Relaxed surfaces of MoO2Cl2 (Cmc21)

Miller indices refer to the conventional cell with roughly a = 13.3 Å, b = 5.4 Å, c = 5.5 Å. A slab's termination, or an adsorbate's site, needn't be the most stable one. Unless it was free, the lattice is the bulk crystal's, which may come from another functional.

A (100) slab (8 Cl, 4 Mo and 8 O atoms), relaxed in r2SCAN+rVV10:
20
Lattice="5.4241 0 0 0 5.4574 0 0 0 25.9254" pbc="T T F"
Cl 1.411 1.185 7.282
Cl 4.013 3.913 7.282
O 2.991 0.264 9.516
Mo 1.31 1.691 9.514
O 5.221 2.522 9.516
O 2.433 2.993 9.516
Mo 4.114 4.419 9.514
O 0.204 5.251 9.516
Cl 1.413 1.182 11.745
Cl 4.011 3.911 11.745
Cl 4.125 1.182 14.18
Cl 1.299 3.911 14.18
O 0.279 0.264 16.41
Mo 4.022 1.691 16.412
O 2.509 2.522 16.41
O 5.145 2.993 16.41
Mo 1.402 4.419 16.412
O 2.916 5.251 16.41
Cl 4.124 1.185 18.643
Cl 1.301 3.913 18.643

A (510) slab (20 Cl, 10 Mo and 20 O atoms), relaxed in r2SCAN+rVV10:
50
Lattice="5.4574 0 0 0 15.2075 0 0 0 29.6584" pbc="T T F"
Cl 3.756 2.868 7.463
Cl 1.197 14.321 8.515
O 0.514 3.723 9.352
Mo 4.611 2.777 9.544
Cl 3.915 11.956 9.729
O 2.579 1.542 9.805
O 5.266 1.23 9.956
Mo 1.732 0.213 10.455
Cl 1.163 9.464 11.043
O 3.011 14.388 10.978
O 0.268 13.912 11.226
Cl 3.647 3.798 11.29
Mo 4.423 12.925 11.745
Cl 3.902 7.201 12.199
O 2.516 11.93 12.27
Cl 1.216 1.111 12.505
O 5.247 11.577 12.455
Mo 1.666 10.604 12.966
Cl 1.109 4.672 13.456
O 2.956 9.592 13.496
Cl 3.918 14.034 13.686
O 0.224 9.115 13.76
Mo 4.379 8.108 14.249
Cl 3.894 2.31 14.663
O 2.48 7.102 14.725
O 5.209 6.757 14.934
Cl 1.166 11.549 14.996
Mo 1.65 5.751 15.41
O 2.953 4.744 15.899
Cl 1.189 15.032 15.972
O 0.227 4.267 16.162
Cl 3.837 9.187 16.203
Mo 4.395 3.255 16.692
O 2.518 2.282 17.203
Cl 3.945 12.748 17.153
O 5.245 1.929 17.389
Cl 1.173 6.658 17.46
Mo 1.694 0.934 17.913
Cl 0.918 10.061 18.368
O 2.996 15.154 18.433
Cl 3.892 4.395 18.616
O 0.282 14.679 18.68
Mo 4.46 13.646 19.204
O 2.537 12.629 19.703
Cl 1.186 1.903 19.929
O 5.308 12.317 19.853
Mo 1.882 11.082 20.115
O 3.243 10.136 20.306
Cl 3.926 14.746 21.143
Cl 1.028 10.991 22.195

A (310) slab (12 Cl, 6 Mo and 12 O atoms), relaxed in r2SCAN+rVV10:
30
Lattice="5.4574 0 0 0 10.6575 0 0 0 26.8181" pbc="T T F"
Cl 3.727 5.611 7.166
O 0.486 6.879 8.802
Cl 1.18 2.187 9.09
Mo 4.585 6.001 9.212
O 2.557 4.864 9.75
O 5.246 4.592 9.968
Mo 1.711 3.73 10.703
Cl 3.634 7.391 10.689
Cl 3.927 0.218 10.793
O 2.99 2.856 11.459
O 0.246 2.47 11.818
Cl 1.2 5.108 12.473
Mo 4.41 1.61 12.55
Cl 1.14 8.742 12.638
O 2.518 0.747 13.272
O 5.247 0.474 13.547
Cl 3.869 3.136 14.18
Cl 3.929 6.771 14.345
Mo 1.681 10.269 14.268
O 2.974 9.409 15
O 0.261 9.022 15.36
Cl 1.199 1.004 16.025
Cl 0.905 4.488 16.129
Mo 4.44 8.149 16.115
O 2.517 7.286 16.85
O 5.286 7.014 17.068
Mo 1.857 5.878 17.606
Cl 3.909 9.691 17.728
O 3.214 5 18.016
Cl 0.999 6.267 19.652

A (100) slab (12 Cl, 6 Mo and 12 O atoms), relaxed in r2SCAN+rVV10 with the first 10 atoms held:
30
Lattice="5.4241 0 0 0 5.4574 0 0 0 32.8091" pbc="T T F"
Cl 4.125 1.182 14.174
Cl 1.299 3.91 14.174
O 0.279 0.266 16.405
Mo 4.022 1.692 16.405
O 2.508 2.523 16.405
O 5.145 2.994 16.405
Mo 1.402 4.42 16.405
O 2.916 5.252 16.405
Cl 4.125 1.182 18.635
Cl 1.299 3.91 18.635
Cl 1.411 1.185 7.282
Cl 4.013 3.913 7.282
O 2.991 0.264 9.516
Mo 1.31 1.691 9.514
O 5.221 2.522 9.516
O 2.433 2.993 9.516
Mo 4.114 4.419 9.514
O 0.204 5.251 9.516
Cl 1.413 1.182 11.745
Cl 4.011 3.911 11.745
Cl 1.413 1.182 21.064
Cl 4.011 3.911 21.064
O 2.991 0.264 23.294
Mo 1.31 1.691 23.295
O 5.221 2.522 23.293
O 2.433 2.993 23.294
Mo 4.114 4.419 23.295
O 0.204 5.251 23.293
Cl 1.411 1.185 25.527
Cl 4.013 3.913 25.527
